Relaxed structures from a DFT study of the reaction AsH3(g) + Cl* → AsH2* + HCl(g) (exchange with a surface group; the two bonds swap partners) at a surface Si atom on Cl-covered Si(111)

They can include metastable forms, forms that only their symmetry keeps from distorting, and reference structures, such as a clean host or a free molecule. Many lattices were held, and may come from another functional. Learned potentials proposed many of the starting structures, and made any amorphous part.

A slab (1 As, 9 Cl, 12 H and 72 Si atoms), relaxed in r2SCAN+rVV10 with the first 27 atoms held:
94
Lattice="11.5311 0 0 -5.7655 9.9862 0 0 0 32.5" pbc="T T F"
H 0 0 6
H 3.844 0 6
H 7.687 0 6
H -1.922 3.329 6
H 1.922 3.329 6
H 5.765 3.329 6
H -3.844 6.657 6
H 0 6.657 6
H 3.844 6.657 6
Si 0 0 7.49
Si 3.844 0 7.49
Si 7.687 0 7.49
Si -1.922 3.329 7.49
Si 1.922 3.329 7.49
Si 5.765 3.329 7.49
Si -3.844 6.657 7.49
Si 0 6.657 7.49
Si 3.844 6.657 7.49
Si 0 2.219 8.275
Si 3.844 2.219 8.275
Si 7.687 2.219 8.275
Si -1.922 5.548 8.275
Si 1.922 5.548 8.275
Si 5.766 5.548 8.275
Si -3.844 8.877 8.275
Si 0 8.877 8.275
Si 3.844 8.877 8.275
Si 0.001 2.219 10.622
Si 3.844 2.219 10.623
Si 7.688 2.219 10.623
Si -1.922 5.548 10.622
Si 1.922 5.548 10.622
Si 5.766 5.548 10.623
Si -3.843 8.877 10.622
Si 0.001 8.877 10.622
Si 3.845 8.876 10.623
Si 1.923 1.109 11.406
Si 5.767 1.109 11.407
Si 9.61 1.109 11.405
Si 0.001 4.438 11.405
Si 3.844 4.438 11.407
Si 7.688 4.438 11.407
Si -1.921 7.766 11.406
Si 1.923 7.767 11.406
Si 5.767 7.767 11.406
Si 1.926 1.108 13.756
Si 5.769 1.109 13.758
Si 9.613 1.108 13.756
Si 0.002 4.437 13.756
Si 3.846 4.438 13.757
Si 7.69 4.437 13.758
Si -1.919 7.766 13.757
Si 1.925 7.766 13.756
Si 5.769 7.765 13.756
Si -1.919 3.327 14.541
Si 1.925 3.327 14.54
Si 5.768 3.328 14.543
Si -3.84 6.656 14.543
Si 0.003 6.656 14.54
Si 3.847 6.656 14.541
Si -5.761 9.984 14.54
Si -1.918 9.985 14.542
Si 1.925 9.985 14.542
Si 0.004 0 16.895
Si 3.848 0 16.896
Si -1.919 3.328 16.895
Si 1.925 3.328 16.893
Si 5.768 3.328 16.899
Si -3.839 6.657 16.898
Si 0.004 6.656 16.895
Si 3.847 6.656 16.895
Si 1.926 9.985 16.897
Si 0.003 2.218 17.664
Si 3.846 2.218 17.667
Si 7.692 2.218 17.666
Si -1.916 5.547 17.665
Si 1.926 5.546 17.664
Si 5.77 5.548 17.666
Si -3.84 8.877 17.665
Si 0.004 8.875 17.665
Si 3.848 8.875 17.665
Cl 0.007 2.226 19.723
Cl 3.835 2.222 19.727
Cl 7.694 2.217 19.727
Cl -1.912 5.545 19.727
Cl 1.928 5.54 19.723
Cl 5.769 5.552 19.728
Cl -3.84 8.883 19.726
Cl 0.004 8.875 19.726
Cl 3.85 8.875 19.725
As 1.813 3.458 23.067
H 0.708 4.145 23.85
H 2.88 4.156 23.893
H 1.8 2.275 24.019

A slab (1 As, 9 Cl, 12 H and 72 Si atoms), relaxed in r2SCAN+rVV10 with the first 27 atoms held:
94
Lattice="11.5311 0 0 -5.7655 9.9862 0 0 0 32.5" pbc="T T F"
H 0 0 6
H 3.844 0 6
H 7.687 0 6
H -1.922 3.329 6
H 1.922 3.329 6
H 5.765 3.329 6
H -3.844 6.657 6
H 0 6.657 6
H 3.844 6.657 6
Si 0 0 7.49
Si 3.844 0 7.49
Si 7.687 0 7.49
Si -1.922 3.329 7.49
Si 1.922 3.329 7.49
Si 5.765 3.329 7.49
Si -3.844 6.657 7.49
Si 0 6.657 7.49
Si 3.844 6.657 7.49
Si 0 2.219 8.275
Si 3.844 2.219 8.275
Si 7.687 2.219 8.275
Si -1.922 5.548 8.275
Si 1.922 5.548 8.275
Si 5.766 5.548 8.275
Si -3.844 8.877 8.275
Si 0 8.877 8.275
Si 3.844 8.877 8.275
Si 0.001 2.221 10.622
Si 3.844 2.221 10.622
Si 7.688 2.22 10.621
Si -1.92 5.546 10.623
Si 1.922 5.548 10.623
Si 5.765 5.547 10.623
Si -3.843 8.878 10.624
Si 0.001 8.877 10.622
Si 3.843 8.877 10.622
Si 1.923 1.113 11.406
Si 5.767 1.11 11.404
Si 9.61 1.111 11.404
Si 0.003 4.438 11.411
Si 3.843 4.439 11.411
Si 7.689 4.438 11.406
Si -1.92 7.766 11.403
Si 1.922 7.767 11.406
Si 5.765 7.766 11.404
Si 1.923 1.118 13.757
Si 5.767 1.109 13.754
Si 9.61 1.111 13.754
Si 0.006 4.438 13.764
Si 3.841 4.437 13.764
Si 7.689 4.436 13.757
Si -1.917 7.764 13.752
Si 1.923 7.766 13.758
Si 5.764 7.763 13.753
Si 7.689 0 14.539
Si -1.918 3.329 14.544
Si 5.766 3.327 14.542
Si -3.841 6.657 14.531
Si 0.003 6.657 14.548
Si 3.843 6.656 14.548
Si -5.762 9.984 14.528
Si -1.923 9.985 14.527
Si 1.924 3.331 14.569
Si 0.003 0.003 16.878
Si 3.839 0.001 16.876
Si 7.687 0.003 16.893
Si -1.921 3.331 16.901
Si 5.767 3.328 16.897
Si 1.924 3.356 16.933
Si -3.843 6.66 16.882
Si 0.017 6.655 16.903
Si 3.829 6.656 16.904
Si 5.766 5.553 17.65
Si -0.007 8.881 17.65
Si 0.003 2.215 17.661
Si 3.844 2.213 17.661
Si 7.689 2.22 17.669
Si -1.92 5.556 17.656
Si 1.924 5.566 17.746
Si -3.844 8.878 17.654
Si 3.849 8.881 17.652
Cl -0.03 2.141 19.725
Cl 3.876 2.143 19.726
Cl 7.69 2.212 19.729
Cl -1.946 5.57 19.723
Cl 5.791 5.554 19.717
Cl -3.848 8.872 19.714
Cl -0.032 8.908 19.711
Cl 3.857 8.894 19.717
As 1.91 5.76 20.126
H 0.833 4.705 20.27
H 3.023 4.745 20.283
H 1.778 7.747 21.817
Cl 1.663 8.558 22.815

A slab (1 As, 9 Cl, 12 H and 72 Si atoms), relaxed in r2SCAN+rVV10 with the first 27 atoms held:
94
Lattice="11.5311 0 0 -5.7655 9.9862 0 0 0 32.5" pbc="T T F"
H 0 0 6
H 3.844 0 6
H 7.687 0 6
H -1.922 3.329 6
H 1.922 3.329 6
H 5.765 3.329 6
H -3.844 6.657 6
H 0 6.657 6
H 3.844 6.657 6
Si 0 0 7.49
Si 3.844 0 7.49
Si 7.687 0 7.49
Si -1.922 3.329 7.49
Si 1.922 3.329 7.49
Si 5.765 3.329 7.49
Si -3.844 6.657 7.49
Si 0 6.657 7.49
Si 3.844 6.657 7.49
Si 0 2.219 8.275
Si 3.844 2.219 8.275
Si 7.687 2.219 8.275
Si -1.922 5.548 8.275
Si 1.922 5.548 8.275
Si 5.766 5.548 8.275
Si -3.844 8.877 8.275
Si 0 8.877 8.275
Si 3.844 8.877 8.275
Si 0 2.218 10.623
Si 3.844 2.218 10.623
Si 7.688 2.218 10.623
Si -1.921 5.546 10.622
Si 1.923 5.546 10.622
Si 5.766 5.546 10.623
Si -3.843 8.875 10.622
Si 0.001 8.876 10.622
Si 3.844 8.875 10.622
Si 1.922 1.107 11.405
Si 5.766 1.108 11.407
Si 9.61 1.108 11.406
Si 0.001 4.436 11.405
Si 3.844 4.437 11.407
Si 7.689 4.437 11.407
Si -1.921 7.765 11.405
Si 1.923 7.765 11.405
Si 5.766 7.765 11.405
Si 1.923 1.105 13.756
Si 5.766 1.106 13.758
Si 9.61 1.107 13.757
Si 0.002 4.435 13.756
Si 3.845 4.434 13.758
Si 7.689 4.436 13.758
Si -1.921 7.765 13.755
Si 1.924 7.764 13.755
Si 5.767 7.762 13.756
Si -1.919 3.325 14.541
Si 1.924 3.324 14.54
Si 5.768 3.325 14.543
Si -3.841 6.654 14.541
Si 0.002 6.654 14.538
Si 3.845 6.653 14.54
Si -1.92 9.982 14.543
Si 1.923 9.983 14.541
Si 5.767 9.981 14.54
Si 1.924 3.322 16.893
Si 5.768 3.323 16.898
Si 9.611 3.323 16.896
Si -3.842 6.653 16.895
Si 0 6.652 16.892
Si 3.845 6.652 16.894
Si -5.763 9.981 16.894
Si -1.921 9.98 16.898
Si 1.923 9.981 16.896
Si 0.002 2.213 17.665
Si 3.846 2.213 17.665
Si 7.691 2.213 17.666
Si -1.92 5.543 17.663
Si 1.922 5.541 17.657
Si 5.768 5.543 17.664
Si -3.843 8.871 17.667
Si 0.002 8.87 17.664
Si 3.846 8.871 17.662
Cl 0.005 2.215 19.725
Cl 3.846 2.214 19.727
Cl 7.697 2.213 19.727
Cl -1.919 5.547 19.723
Cl 1.923 5.534 19.718
Cl 5.771 5.552 19.725
Cl -3.843 8.868 19.726
Cl 0.008 8.867 19.725
Cl 3.853 8.867 19.723
H 2.611 7.119 22.341
H 3.598 5.184 22.451
As 3.932 6.602 22.882
H 3.325 6.371 24.255

A slab (1 As, 9 Cl, 12 H and 72 Si atoms), relaxed in r2SCAN+rVV10 with the first 27 atoms held:
94
Lattice="11.5311 0 0 -5.7655 9.9862 0 0 0 32.5" pbc="T T F"
H 0 0 6
H 3.844 0 6
H 7.687 0 6
H -1.922 3.329 6
H 1.922 3.329 6
H 5.765 3.329 6
H -3.844 6.657 6
H 0 6.657 6
H 3.844 6.657 6
Si 0 0 7.49
Si 3.844 0 7.49
Si 7.687 0 7.49
Si -1.922 3.329 7.49
Si 1.922 3.329 7.49
Si 5.765 3.329 7.49
Si -3.844 6.657 7.49
Si 0 6.657 7.49
Si 3.844 6.657 7.49
Si 0 2.219 8.275
Si 3.844 2.219 8.275
Si 7.687 2.219 8.275
Si -1.922 5.548 8.275
Si 1.922 5.548 8.275
Si 5.766 5.548 8.275
Si -3.844 8.877 8.275
Si 0 8.877 8.275
Si 3.844 8.877 8.275
Si 0 2.219 10.623
Si 3.844 2.219 10.622
Si 7.687 2.219 10.623
Si -1.922 5.548 10.622
Si 1.922 5.547 10.622
Si 5.766 5.548 10.623
Si -3.844 8.876 10.622
Si 0 8.877 10.622
Si 3.843 8.876 10.622
Si 1.923 1.109 11.405
Si 5.766 1.109 11.407
Si 9.609 1.109 11.406
Si 0 4.438 11.406
Si 3.844 4.438 11.407
Si 7.688 4.438 11.408
Si -1.922 7.767 11.406
Si 1.921 7.766 11.405
Si 5.766 7.767 11.406
Si 1.922 1.108 13.756
Si 5.764 1.107 13.758
Si 9.608 1.108 13.756
Si -0.001 4.436 13.757
Si 3.843 4.435 13.758
Si 7.687 4.437 13.759
Si -1.923 7.765 13.757
Si 1.921 7.764 13.756
Si 5.765 7.764 13.757
Si 1.921 3.326 14.542
Si 5.766 3.326 14.544
Si 9.609 3.326 14.543
Si -0.001 6.655 14.541
Si 3.843 6.654 14.54
Si 7.687 6.655 14.543
Si -5.765 9.984 14.539
Si -1.922 9.984 14.543
Si 1.921 9.983 14.54
Si 1.921 3.326 16.897
Si 5.764 3.324 16.9
Si 9.607 3.326 16.898
Si -0.002 6.655 16.896
Si 3.843 6.653 16.894
Si 7.687 6.654 16.898
Si -5.765 9.985 16.893
Si -1.923 9.982 16.897
Si 1.919 9.982 16.894
Si -0.001 2.216 17.665
Si 3.842 2.215 17.668
Si 7.687 2.213 17.667
Si -1.923 5.544 17.668
Si 1.92 5.546 17.664
Si 5.765 5.544 17.667
Si -3.844 8.873 17.666
Si -0.001 8.873 17.668
Si 3.845 8.874 17.655
Cl -0.001 2.218 19.726
Cl 3.839 2.212 19.728
Cl 7.686 2.204 19.729
Cl -1.92 5.546 19.728
Cl 5.762 5.544 19.728
Cl 1.919 5.552 19.725
Cl -3.846 8.877 19.726
Cl 0.002 8.868 19.728
Cl 3.849 8.874 19.716
H 2.243 9.129 22.39
H 3.342 7.252 22.46
As 1.952 7.714 22.86
H 2.421 8.045 24.267

A slab (1 As, 8 Cl, 11 H and 72 Si atoms), relaxed in r2SCAN+rVV10 with the first 27 atoms held:
92
Lattice="11.5311 0 0 -5.7655 9.9862 0 0 0 32.5" pbc="T T F"
H 0 0 6
H 3.844 0 6
H 7.687 0 6
H -1.922 3.329 6
H 1.922 3.329 6
H 5.765 3.329 6
H -3.844 6.657 6
H 0 6.657 6
H 3.844 6.657 6
Si 0 0 7.49
Si 3.844 0 7.49
Si 7.687 0 7.49
Si -1.922 3.329 7.49
Si 1.922 3.329 7.49
Si 5.765 3.329 7.49
Si -3.844 6.657 7.49
Si 0 6.657 7.49
Si 3.844 6.657 7.49
Si 0 2.219 8.275
Si 3.844 2.219 8.275
Si 7.687 2.219 8.275
Si -1.922 5.548 8.275
Si 1.922 5.548 8.275
Si 5.766 5.548 8.275
Si -3.844 8.877 8.275
Si 0 8.877 8.275
Si 3.844 8.877 8.275
Si 0.001 2.218 10.622
Si 3.845 2.218 10.622
Si 7.688 2.218 10.621
Si -1.919 5.545 10.623
Si 1.924 5.546 10.623
Si 5.766 5.545 10.623
Si -3.842 8.876 10.624
Si 0.002 8.876 10.622
Si 3.844 8.875 10.622
Si 1.924 1.11 11.406
Si 5.768 1.108 11.405
Si 9.611 1.108 11.404
Si 0.004 4.436 11.41
Si 3.844 4.436 11.411
Si 7.689 4.436 11.405
Si -1.918 7.764 11.403
Si 1.924 7.765 11.407
Si 5.766 7.764 11.403
Si 1.925 1.115 13.757
Si 5.769 1.107 13.755
Si 9.611 1.107 13.754
Si 0.007 4.435 13.764
Si 3.841 4.434 13.763
Si 7.691 4.432 13.755
Si -1.915 7.762 13.753
Si 1.925 7.763 13.758
Si 5.765 7.76 13.753
Si -1.917 3.325 14.541
Si 5.767 3.326 14.541
Si -3.839 6.654 14.529
Si 0.005 6.655 14.549
Si 3.846 6.652 14.549
Si -5.76 9.98 14.527
Si -1.92 9.982 14.528
Si 1.925 9.983 14.539
Si 1.924 3.327 14.568
Si -1.917 3.326 16.897
Si 5.769 3.326 16.897
Si 1.926 3.355 16.933
Si 0.024 6.648 16.905
Si 3.829 6.648 16.905
Si -3.838 6.656 16.881
Si -5.759 9.983 16.876
Si -1.92 9.984 16.878
Si 1.925 9.984 16.894
Si 5.77 5.551 17.65
Si 0.006 2.209 17.657
Si 3.846 2.211 17.659
Si 7.692 2.216 17.664
Si -1.915 5.551 17.651
Si -3.839 8.874 17.651
Si -0.002 8.875 17.654
Si 3.853 8.874 17.65
Si 1.927 5.56 17.759
Cl -0.033 2.129 19.723
Cl 3.879 2.141 19.724
Cl 7.694 2.216 19.726
Cl -1.941 5.557 19.719
Cl 5.803 5.558 19.717
Cl -3.843 8.868 19.713
Cl -0.023 8.898 19.718
Cl 3.863 8.885 19.715
As 1.918 5.772 20.138
H 0.858 4.692 20.251
H 3.032 4.747 20.256
